Relaxed structures from a DFT study of interstitial O near the interface of amorphous Al2O3 on amorphous InGaZnO4

They can include metastable forms and reference structures, such as a clean host or a free molecule. Learned potentials proposed many of the starting structures, and made any amorphous part.

A periodic cell (Al52Ga20In20O159Zn20), relaxed in r2SCAN:
271
Lattice="11 0 0 0 11 0 0 0 25.6374" pbc="T T T"
O 7.563 9.498 0.231
O 0.263 9.928 0.242
Ga 8.291 3.764 0.324
In 2.545 3.967 0.53
Zn 6.938 0.269 0.694
Zn 3.534 0.555 0.695
O 5.699 7.203 0.688
Ga 5.678 5.316 1.1
O 8.953 5.34 1.109
In 3.562 7.528 1.094
O 1.371 7.733 1.145
In 9.399 9.096 1.063
O 5.83 3.242 1.195
In 10.933 6.154 1.189
O 3.823 5.404 1.33
O 9.072 2.672 1.619
O 3.335 9.82 1.601
O 0.397 0.97 1.75
O 3.064 2.212 1.658
Zn 10.976 2.893 1.658
Zn 1.456 9.659 1.846
O 0.918 4.474 2.195
O 5.816 0.293 2.359
O 9.633 7.551 2.547
O 8.787 10.607 2.469
Ga 5.795 2.124 2.589
O 6.383 5.559 2.884
Zn 8.437 5.819 2.974
Ga 10.361 0.303 3.1
O 4.289 7.703 3.1
Ga 2.838 2.029 3.455
Zn 8.851 2.881 3.524
O 0.393 9.731 3.503
In 4.27 9.881 3.495
O 1.043 6.717 3.712
O 7.16 2.091 3.832
O 4.589 2.686 3.904
Zn 4.981 4.697 3.999
Ga 1.326 4.874 3.988
Ga 10.729 7.984 3.982
In 7.376 10.921 4.14
O 2.903 0.36 4.163
O 9.353 4.557 4.266
Zn 2.866 7.119 4.281
In 6.031 7.325 4.3
O 1.62 3.006 4.372
O 10.097 1.469 4.494
O 6.026 9.388 4.463
O 3.194 5.189 4.576
O 7.929 6.896 5.01
Zn 1.599 10.19 5.038
O 2.953 8.835 5.133
Ga 5.711 2.42 5.516
O 6.171 4.227 5.542
O 8.768 10.06 5.483
Zn 0.116 2.952 5.675
O 10.656 8.126 5.782
O 6.579 0.885 5.943
O 0.841 4.908 5.909
In 8.277 4.989 5.975
O 5.052 6.819 6.124
In 2.783 4.05 6.397
In 9.767 0.543 6.497
O 4.132 2.328 6.59
In 8.669 8.239 6.609
Zn 0.284 6.534 6.749
O 0.825 10.751 6.728
In 3.876 8.29 6.938
O 9.709 2.626 7.026
Zn 2.729 0.928 7.099
O 1.485 2.523 7.18
O 4.137 10.394 7.304
Zn 5.646 5.39 7.376
O 9.402 6.297 7.394
O 1.746 7.676 7.604
In 6.345 10.816 7.671
O 7.424 4.428 7.802
O 7.026 8.804 7.797
Ga 0.809 9.286 7.881
O 3.995 4.509 8.035
O 8.427 0.403 8.148
In 8.083 2.549 8.514
O 6.071 1.874 8.632
Ga 4.404 2.71 8.552
O 10.107 9.03 8.591
In 0.25 3.043 8.813
Zn 8.535 5.505 9.033
O 4.188 8.323 9.046
O 3.32 1.164 9.112
Ga 3.866 10.219 9.212
O 5.924 6.106 9.262
O 1.944 9.757 9.335
O 10.94 1.101 9.521
O 9.442 3.802 9.639
Zn 2.258 7.604 9.575
In 6.3 8.139 9.658
O 5.685 10.391 9.807
O 1.733 3.871 9.99
In 9.348 10.923 9.997
Zn 1.636 0.509 10.108
Ga 9.992 7.883 10.101
O 8.32 7.062 10.215
Ga 4.698 5.268 10.334
O 0.494 6.907 10.346
O 4.56 3.4 10.374
Zn 6.104 1.272 10.542
O 8.059 1.506 10.582
O 3.207 6.399 10.752
Ga 2.906 2.976 11.194
O 9.786 9.352 11.271
In 1.252 5.319 11.563
O 2.202 1.366 11.693
In 9.205 2.836 11.72
O 3.387 9.342 11.814
O 5.905 8.475 11.926
O 5.451 5.918 12.003
Zn 7.536 6.262 11.955
Ga 4.236 7.494 11.962
O 5.221 1.213 12.223
O 10.991 3.669 12.192
O 8.137 4.523 12.376
Zn 5.006 10.317 12.354
O 2.884 4.227 12.513
O 10.141 1.064 12.745
Ga 0.962 1.235 13.034
Ga 9.82 8.903 13.062
O 8.313 7.738 13.179
Ga 2.305 9.098 13.319
Zn 4.389 4.884 13.437
O 0.566 8.246 13.403
O 3.291 7.339 13.504
O 0.652 5.591 13.609
Ga 5.962 2.019 13.661
O 7.818 2.168 13.745
Ga 6.702 8.426 13.736
O 1.528 10.722 13.914
O 5.905 3.817 13.985
Al 0.111 3.973 13.967
Al 7.78 4.055 14.041
O 6.255 10.182 14.024
O 1.077 2.53 14.286
O 9.517 9.912 14.541
Al 0.678 6.949 14.633
In 9.317 1.039 14.77
O 9.506 3.817 14.772
O 7.487 5.581 15.02
O 3.127 9.219 15.102
O 5.758 7.637 15.2
Al 3.687 7.503 15.319
O 5.363 1.439 15.357
O 4.184 5.694 15.358
O 10.228 7.199 15.591
Al 6.192 10.903 15.633
O 2.009 6.758 15.731
Al 1.958 10.417 15.656
O 3.131 3.398 15.815
Al 5.88 5.702 15.868
Al 1.474 2.502 16.039
Al 9.849 8.953 15.998
O 0.725 4.246 16.1
Al 2.505 5.042 16.075
Al 8.656 6.467 16.058
O 7.85 0.179 16.199
O 2.318 0.981 16.279
O 8.23 8.238 16.347
O 10.625 1.835 16.398
Al 4.653 2.752 16.39
O 0.46 9.658 16.384
Al 9.914 3.549 16.576
O 5.837 4.068 16.746
O 5.529 9.766 16.797
Al 6.557 8.267 16.918
O 8.173 2.665 16.955
O 8.918 5.076 17.162
O 3.962 7.665 17.298
O 6.637 6.486 17.353
Al 7.393 4.097 17.574
Al 7.942 1.089 17.711
O 2.722 10.148 17.699
Al 4.192 9.306 17.846
O 4.339 1.938 17.913
O 2.583 5.201 17.851
O 1.604 2.545 18.047
Al 2.684 1.042 18.12
Al 0.969 9.561 18.099
Al 2.737 6.874 18.332
O 10.41 3.473 18.426
Al 10.936 1.757 18.612
Al 1.22 4.276 18.599
O 1.362 7.926 18.56
O 10.171 9.053 18.616
O 6.525 0.59 18.655
O 9.355 0.793 18.718
O 6.8 8.567 18.717
O 0.87 0.181 18.844
O 0.163 5.724 18.87
Al 7.154 6.836 19.131
Al 9.583 4.939 19.213
O 8.059 3.825 19.291
O 6.919 4.789 19.28
O 8.894 6.668 19.32
Al 10.674 7.398 19.278
Al 5.123 1.548 19.48
O 4.558 9.363 19.633
Al 9.478 10.302 19.67
Al 6.392 10.012 19.8
O 3.35 0.899 19.869
O 3.429 6.767 19.965
O 1.886 4.25 20.339
O 0.458 1.926 20.439
O 5.918 6.473 20.399
O 7.994 10.215 20.54
O 5.86 2.838 20.553
Al 0.965 0.209 20.728
Al 4.811 7.823 20.768
O 5.567 0.373 20.878
Al 5.954 4.676 20.9
O 2.07 9.778 20.863
Al 3.762 10.508 20.947
O 9.835 4.696 20.979
O 0.078 7.473 21.005
Al 2.889 5.519 21.077
O 10.439 10.381 21.101
Al 1.293 3.017 21.479
O 6.176 8.835 21.488
O 4.295 4.636 21.722
Al 6.552 1.695 21.849
Al 1.638 8.199 21.783
Al 0.045 5.799 21.863
O 3.59 8.258 22.037
O 1.797 6.321 22.192
Al 7.573 9.656 22.16
O 8.227 2.367 22.262
O 7.145 4.887 22.299
Al 8.83 4.206 22.375
O 0.985 0.483 22.548
O 2.687 2.449 22.497
O 0.497 4.008 22.675
O 3.866 10.951 22.767
Al 10.59 10.263 22.888
O 6.963 0.138 23.037
Al 4.098 3.381 22.967
O 9.039 9.103 23.012
O 9.747 5.958 23.103
O 5.586 2.441 23.172
Al 2.458 0.858 23.317
O 0.743 8.872 23.285
O 5.019 6.458 23.649
Al 6.573 5.78 23.74
Al 4.129 7.922 23.66
Al 9.26 7.486 23.779
Al 5.332 10.84 23.772
Al 8.68 1.742 23.88
O 9.979 0.553 24.196
O 9.302 3.557 24.199
O 7.567 7.185 24.22
Al 0.088 3.947 24.348
O 5.339 9.138 24.281
O 4.023 3.487 24.726
O 2.809 8.062 24.784
O 2.136 0.546 24.979
Al 1.027 8.406 25.025
Al 5.693 2.666 25.051
O 6.682 4.619 25.116
O 7.49 1.974 25.2
O 0.969 5.168 25.239
O 10.252 7.677 25.242
Al 6.542 8.237 25.226
O 5.182 0.829 25.253
O 0.567 2.589 25.363
Al 0.428 0.759 25.514

A periodic cell (Al52Ga20In20O159Zn20, charge +1, net moment 1 μB), relaxed in r2SCAN:
271
Lattice="11 0 0 0 11 0 0 0 25.6374" pbc="T T T"
O 7.593 9.483 0.224
O 0.332 9.921 0.294
Ga 8.328 3.874 0.394
In 2.632 3.951 0.501
Zn 6.964 0.257 0.669
Zn 3.598 0.549 0.689
O 5.739 7.196 0.683
Ga 5.723 5.315 1.095
In 3.61 7.52 1.069
In 9.433 9.115 1.065
O 5.891 3.247 1.171
O 8.983 5.429 1.188
In 10.985 6.173 1.223
O 1.427 7.724 1.156
O 3.871 5.393 1.333
O 9.123 2.724 1.617
O 3.377 9.818 1.592
O 3.125 2.211 1.651
Zn 0.029 2.916 1.657
O 0.451 1.004 1.773
Zn 1.508 9.623 1.884
O 0.958 4.489 2.213
O 5.84 0.304 2.343
O 8.82 10.648 2.45
Ga 5.817 2.138 2.571
O 9.668 7.614 2.577
O 6.405 5.561 2.891
Zn 8.475 5.89 3.041
Ga 10.393 0.327 3.097
O 4.304 7.708 3.089
Ga 2.857 2.048 3.444
Zn 8.865 2.909 3.515
O 0.429 9.765 3.526
In 4.303 9.892 3.481
O 1.036 6.737 3.735
O 7.18 2.108 3.819
O 4.61 2.707 3.889
Zn 4.98 4.715 3.976
Ga 1.342 4.89 3.999
Ga 10.751 8.035 4.014
In 7.388 10.938 4.107
O 2.95 0.382 4.154
O 9.385 4.559 4.301
Zn 2.867 7.141 4.25
In 6.038 7.328 4.283
O 1.659 3.019 4.402
O 10.123 1.498 4.493
O 6.052 9.392 4.456
O 3.205 5.216 4.588
O 7.944 6.892 4.988
Zn 1.646 10.244 5.038
O 2.962 8.851 5.116
O 8.776 10.07 5.45
Ga 5.699 2.437 5.502
O 6.16 4.244 5.546
Zn 0.115 2.99 5.674
O 10.661 8.161 5.822
O 6.565 0.901 5.919
O 0.846 4.924 5.917
In 8.273 4.985 5.98
O 5.074 6.84 6.122
In 2.785 4.07 6.399
In 9.766 0.566 6.454
O 4.122 2.352 6.596
In 8.651 8.251 6.582
O 0.829 10.784 6.72
Zn 0.262 6.535 6.751
In 3.869 8.293 6.916
O 9.71 2.65 7.04
Zn 2.703 0.956 7.103
O 1.48 2.569 7.223
Zn 5.637 5.389 7.347
O 4.12 10.405 7.289
O 9.379 6.308 7.404
O 1.737 7.681 7.589
In 6.318 10.819 7.631
O 7.407 4.421 7.801
O 7.026 8.82 7.782
Ga 0.79 9.287 7.833
O 8.407 0.418 8.086
O 3.985 4.527 8.071
In 8.048 2.539 8.486
O 6.042 1.872 8.642
Ga 4.383 2.708 8.557
O 10.099 9.056 8.598
In 0.193 3.056 8.817
Zn 8.483 5.517 9.034
O 4.171 8.321 9.03
O 3.297 1.168 9.111
O 5.933 6.12 9.241
Ga 3.843 10.22 9.187
O 1.923 9.766 9.309
O 10.917 1.12 9.541
Zn 2.242 7.645 9.55
In 6.287 8.157 9.634
O 9.371 3.79 9.68
O 5.665 10.371 9.777
In 9.338 10.887 9.903
Zn 1.615 0.513 10.097
O 1.591 3.9 10.107
Ga 9.976 7.899 10.105
O 8.305 7.08 10.217
Ga 4.672 5.277 10.26
O 0.486 6.937 10.346
O 4.489 3.416 10.386
Zn 6.064 1.211 10.531
O 8.017 1.423 10.549
O 3.183 6.404 10.717
Ga 2.855 2.999 11.215
O 9.759 9.377 11.267
In 1.325 5.434 11.582
O 2.191 1.369 11.692
In 9.007 2.822 11.688
O 3.355 9.331 11.809
Zn 7.49 6.291 11.943
Ga 4.224 7.498 11.935
O 5.88 8.476 11.936
O 5.414 5.908 11.961
O 5.171 1.202 12.209
O 10.848 3.445 12.355
O 8.123 4.566 12.396
Zn 4.958 10.309 12.387
O 2.801 4.229 12.566
O 10.166 1.165 12.745
Ga 9.77 8.901 13.048
Ga 1.006 1.21 13.065
O 8.272 7.744 13.181
O 0.514 8.203 13.346
Ga 2.256 9.056 13.297
Zn 4.36 4.9 13.401
O 3.235 7.286 13.447
O 0.395 5.53 13.485
Ga 5.901 2.013 13.648
O 7.766 2.157 13.652
Ga 6.667 8.43 13.752
O 1.487 10.672 13.907
O 5.862 3.818 13.986
Al 7.724 4.055 14.039
O 6.218 10.181 14.044
Al 0.035 3.929 14.146
O 1.025 2.474 14.332
O 9.484 9.956 14.508
Al 0.57 6.887 14.554
In 9.279 1.095 14.785
O 9.379 3.718 14.852
O 7.451 5.568 15.012
O 3.086 9.176 15.063
O 5.72 7.588 15.195
O 5.308 1.441 15.339
O 4.121 5.668 15.324
Al 3.612 7.46 15.285
O 10.155 7.204 15.533
O 1.927 6.699 15.611
Al 1.932 10.379 15.665
Al 6.157 10.916 15.654
O 3.057 3.378 15.824
Al 5.819 5.671 15.815
O 0.641 4.263 15.979
Al 9.807 8.961 15.96
Al 1.396 2.498 16.085
Al 2.443 5.022 16.059
Al 8.6 6.478 16.057
O 7.806 0.303 16.189
O 2.203 0.963 16.286
O 8.172 8.258 16.323
O 10.518 1.868 16.449
Al 4.582 2.739 16.388
O 0.417 9.635 16.361
Al 9.762 3.536 16.683
O 5.733 4.079 16.765
O 5.493 9.73 16.767
Al 6.495 8.211 16.902
O 8.053 2.777 17.235
O 8.904 5.118 17.179
O 3.911 7.622 17.249
O 6.663 6.377 17.333
Al 7.259 4.288 17.635
O 2.685 10.12 17.639
Al 7.883 1.118 17.771
O 2.482 5.199 17.828
Al 4.15 9.269 17.817
O 4.246 1.874 17.867
O 1.514 2.586 18.036
Al 2.584 1.02 18.12
Al 0.935 9.567 18.082
Al 2.715 6.852 18.341
O 10.3 3.507 18.494
O 1.365 7.934 18.54
O 6.457 0.516 18.616
O 10.196 9.096 18.622
O 9.323 0.784 18.719
Al 10.865 1.786 18.66
Al 1.142 4.3 18.668
O 6.705 8.473 18.677
O 0.867 0.21 18.818
O 0.106 5.75 18.859
Al 7.19 6.777 19.136
Al 9.449 5.05 19.208
O 7.468 4.712 19.336
O 8.927 6.831 19.302
Al 10.687 7.438 19.273
Al 5.043 1.493 19.412
O 4.511 9.304 19.597
Al 6.353 9.934 19.75
Al 9.467 10.312 19.683
O 3.278 0.862 19.857
O 3.447 6.72 19.943
O 5.94 6.363 20.332
O 0.456 1.94 20.442
O 5.78 2.808 20.403
O 1.857 4.264 20.374
O 7.965 10.095 20.466
Al 0.977 0.222 20.719
Al 4.835 7.744 20.729
O 5.49 0.297 20.803
Al 6.149 4.592 20.784
O 9.826 4.788 20.932
O 2.045 9.762 20.859
Al 3.738 10.453 20.926
O 0.127 7.497 20.997
Al 2.954 5.48 21.087
O 10.431 10.422 21.109
O 8.164 1.918 21.268
O 6.177 8.755 21.445
Al 1.277 3.012 21.513
Al 6.458 1.561 21.721
O 4.385 4.618 21.681
Al 0.1 5.833 21.802
Al 1.666 8.198 21.789
O 3.613 8.245 22.006
Al 7.566 9.619 22.116
O 1.839 6.304 22.184
O 7.234 4.853 22.299
Al 8.991 4.393 22.44
O 1.008 0.513 22.54
O 2.703 2.489 22.518
O 8.746 2.528 22.455
O 0.414 4.004 22.678
O 3.873 10.947 22.747
O 6.903 0.084 22.95
Al 4.181 3.379 22.919
Al 10.615 10.282 22.891
O 9.051 9.13 23.005
O 5.694 2.449 23.092
O 9.804 6.003 23.082
Al 2.486 0.875 23.311
O 0.763 8.885 23.293
O 5.046 6.439 23.637
Al 4.152 7.899 23.633
Al 6.602 5.764 23.705
Al 9.294 7.523 23.779
Al 5.334 10.802 23.758
Al 8.889 1.826 24.091
O 7.599 7.178 24.187
O 10.079 0.541 24.293
O 5.353 9.11 24.276
O 9.39 3.641 24.392
Al 0.18 3.966 24.394
O 4.118 3.472 24.687
O 2.836 8.046 24.766
O 2.201 0.523 24.973
Al 5.776 2.649 25.009
Al 1.065 8.412 25.033
O 6.748 4.637 25.113
O 5.222 0.826 25.217
O 7.538 1.942 25.207
O 10.287 7.69 25.247
Al 6.576 8.222 25.209
O 1.052 5.191 25.262
O 0.686 2.592 25.372
Al 0.525 0.745 25.558

A periodic cell (Al52Ga20In20O159Zn20, charge +1, net moment 1 μB), relaxed in r2SCAN:
271
Lattice="11 0 0 0 11 0 0 0 25.6374" pbc="T T T"
Ga 8.307 3.808 0.278
O 7.594 9.459 0.259
O 0.372 10.034 0.306
In 2.598 3.968 0.472
O 5.744 7.152 0.629
Zn 6.946 0.227 0.714
Zn 3.541 0.585 0.711
O 9.052 5.378 1.03
Ga 5.709 5.284 1.08
In 3.632 7.527 1.075
In 9.447 9.195 1.134
O 5.849 3.231 1.167
In 0.023 6.227 1.212
O 1.466 7.791 1.184
O 3.864 5.392 1.353
O 3.088 2.259 1.646
O 9.029 2.736 1.606
Zn 10.932 3.033 1.579
O 3.387 9.854 1.6
O 0.407 1.125 1.751
Zn 1.517 9.698 1.898
O 0.903 4.536 2.244
O 5.853 0.319 2.397
O 8.801 10.715 2.467
Ga 5.818 2.156 2.589
O 9.635 7.598 2.595
O 6.433 5.572 2.862
Zn 8.482 5.848 2.892
Ga 10.389 0.415 3.078
O 4.336 7.733 3.084
Ga 2.838 2.09 3.437
Zn 8.845 2.947 3.508
O 0.381 9.809 3.505
In 4.302 9.924 3.495
O 1.036 6.786 3.751
O 7.162 2.152 3.854
O 4.597 2.736 3.886
Zn 4.965 4.752 3.947
Ga 1.321 4.929 4.008
Ga 10.724 8.056 4.021
O 2.92 0.413 4.131
In 7.375 10.97 4.143
O 9.348 4.62 4.25
Zn 2.875 7.175 4.232
In 6.058 7.357 4.29
O 1.67 3.059 4.426
O 10.108 1.549 4.498
O 6.036 9.424 4.5
O 3.196 5.252 4.585
O 7.932 6.959 5.045
Zn 1.621 10.266 5.013
O 2.956 8.889 5.097
Ga 5.704 2.479 5.495
O 6.137 4.295 5.53
O 8.774 10.094 5.459
Zn 0.126 3.002 5.682
O 10.666 8.203 5.833
O 6.572 0.948 5.948
O 0.83 4.945 5.918
In 8.26 5.043 5.947
O 5.062 6.864 6.116
In 2.787 4.095 6.389
In 9.768 0.588 6.452
O 4.127 2.378 6.595
In 8.654 8.285 6.611
Zn 0.26 6.559 6.746
O 0.832 10.808 6.711
In 3.862 8.318 6.899
O 9.727 2.658 7.05
Zn 2.702 0.976 7.087
O 1.49 2.594 7.229
Zn 5.631 5.407 7.328
O 4.122 10.425 7.28
O 9.387 6.329 7.408
O 1.744 7.696 7.574
In 6.311 10.841 7.642
O 7.413 4.428 7.765
O 7.03 8.852 7.812
Ga 0.787 9.296 7.805
O 8.407 0.432 8.085
O 3.984 4.544 8.083
In 8.043 2.549 8.468
Ga 4.372 2.716 8.555
O 10.097 9.064 8.584
O 6.037 1.888 8.655
In 0.188 3.062 8.815
Zn 8.476 5.519 9.012
O 4.166 8.334 9.018
O 3.284 1.178 9.1
O 5.937 6.122 9.228
Ga 3.834 10.235 9.175
O 1.916 9.775 9.293
Zn 2.245 7.662 9.538
O 10.903 1.132 9.557
In 6.274 8.16 9.637
O 9.361 3.793 9.673
O 5.64 10.387 9.794
In 9.332 10.88 9.895
Zn 1.603 0.519 10.084
O 1.58 3.89 10.121
Ga 9.975 7.889 10.08
Ga 4.661 5.268 10.224
O 8.307 7.07 10.211
O 0.493 6.939 10.326
O 4.473 3.409 10.389
Zn 6.056 1.228 10.54
O 8.011 1.41 10.553
O 3.184 6.403 10.701
Ga 2.842 2.979 11.226
O 9.762 9.361 11.252
In 1.344 5.446 11.566
O 2.211 1.329 11.694
In 9.025 2.806 11.662
O 3.345 9.302 11.822
O 5.416 5.891 11.942
Zn 7.492 6.255 11.921
Ga 4.224 7.479 11.931
O 5.875 8.464 11.923
O 5.164 1.187 12.22
O 10.886 3.305 12.344
O 8.142 4.537 12.39
Zn 4.954 10.294 12.36
O 2.795 4.218 12.572
O 10.178 1.11 12.755
Ga 9.772 8.854 13.02
Ga 1.024 1.156 13.065
O 8.268 7.71 13.167
O 0.515 8.148 13.334
Ga 2.255 9.018 13.313
Zn 4.375 4.872 13.379
O 3.24 7.25 13.446
O 0.383 5.467 13.451
Ga 5.901 1.983 13.662
O 7.766 2.114 13.658
Ga 6.664 8.402 13.734
O 1.476 10.621 13.94
O 5.876 3.794 13.966
Al 7.743 4.007 14.024
O 6.217 10.151 14.042
Al 0.074 3.851 14.109
O 1.087 2.415 14.335
Al 0.568 6.816 14.526
O 9.506 9.908 14.487
In 9.278 1.041 14.774
O 9.41 3.647 14.823
O 7.479 5.506 15.017
O 3.078 9.123 15.086
O 5.742 7.548 15.182
O 4.125 5.63 15.322
Al 3.605 7.411 15.286
O 5.324 1.406 15.36
O 10.16 7.142 15.513
O 1.921 6.641 15.59
Al 1.928 10.319 15.702
Al 6.164 10.871 15.655
Al 5.83 5.646 15.787
O 3.08 3.333 15.856
Al 9.832 8.904 15.918
O 0.654 4.198 15.953
Al 1.443 2.429 16.087
Al 2.441 4.973 16.056
Al 8.601 6.441 16.064
O 7.818 0.245 16.194
O 2.267 0.897 16.314
O 8.209 8.23 16.326
O 10.553 1.783 16.431
Al 4.598 2.688 16.423
O 0.408 9.578 16.414
Al 9.818 3.47 16.628
O 5.738 4.048 16.736
O 5.51 9.682 16.777
Al 6.538 8.187 16.911
O 8.078 2.717 17.216
O 8.944 5.06 17.169
O 6.702 6.358 17.296
O 3.913 7.572 17.257
Al 7.266 4.224 17.575
O 2.688 10.037 17.686
Al 7.902 1.059 17.774
O 2.437 5.172 17.824
Al 4.174 9.216 17.838
O 4.309 1.843 17.927
O 1.562 2.519 18.04
Al 0.931 9.485 18.144
Al 2.635 0.958 18.158
O 10.361 3.449 18.401
Al 2.728 6.806 18.357
O 6.497 0.442 18.649
Al 10.907 1.724 18.627
O 1.331 7.821 18.567
Al 1.184 4.22 18.718
O 6.771 8.429 18.693
O 0.884 0.157 18.836
O 9.336 0.762 18.756
O 10.221 9.029 18.755
Al 9.438 4.952 19.096
Al 7.2 6.702 19.126
O 0.119 5.613 19.153
O 7.387 4.685 19.258
O 8.948 6.72 19.291
Al 10.695 7.356 19.41
Al 5.115 1.411 19.477
O 4.562 9.256 19.611
Al 9.484 10.286 19.73
Al 6.398 9.875 19.801
O 3.342 0.79 19.889
O 3.489 6.692 19.945
O 1.995 4.172 20.349
O 5.956 6.317 20.337
O 0.489 1.923 20.429
O 5.988 2.688 20.467
O 7.988 10.149 20.553
Al 0.992 0.202 20.738
O 9.492 4.028 20.696
Al 4.879 7.706 20.74
Al 6.109 4.534 20.752
O 5.541 0.233 20.881
O 2.046 9.732 20.856
Al 3.765 10.367 20.989
Al 3.003 5.437 21.072
O 0.155 7.483 21.129
O 10.441 10.43 21.15
O 6.258 8.677 21.433
Al 1.339 2.986 21.501
O 4.411 4.517 21.625
O 9.531 5.273 21.562
Al 6.54 1.493 21.846
Al 1.711 8.213 21.834
O 3.68 8.327 21.994
Al 0.228 5.882 22.068
O 1.993 6.334 22.204
Al 7.606 9.537 22.173
O 8.213 2.098 22.277
Al 8.653 3.846 22.308
O 7.083 4.689 22.306
O 1.029 0.502 22.548
O 2.735 2.449 22.499
O 0.533 4.069 22.602
O 3.861 10.9 22.809
Al 4.186 3.338 22.923
Al 10.634 10.268 22.92
O 9.103 9.06 23.037
O 6.931 10.984 23.035
O 5.601 2.299 23.148
Al 2.496 0.879 23.325
O 0.818 8.914 23.341
O 5.064 6.432 23.536
O 10.332 6.081 23.587
Al 4.176 7.894 23.63
Al 6.605 5.726 23.68
Al 5.329 10.777 23.808
Al 8.722 1.674 23.937
Al 9.391 7.502 23.911
O 9.25 3.557 24.078
O 10.025 0.522 24.233
O 7.657 7.115 24.164
Al 0.017 4.229 24.284
O 5.396 9.07 24.277
O 4.11 3.49 24.685
O 2.869 8.069 24.774
O 2.159 0.71 24.997
Al 5.723 2.601 25.035
O 6.724 4.612 25.098
Al 1.1 8.494 25.085
O 7.508 1.925 25.2
Al 6.627 8.184 25.198
O 5.204 0.78 25.282
O 0.445 2.729 25.288
O 1.112 5.214 25.291
O 10.291 7.834 25.4
Al 0.453 0.879 25.524
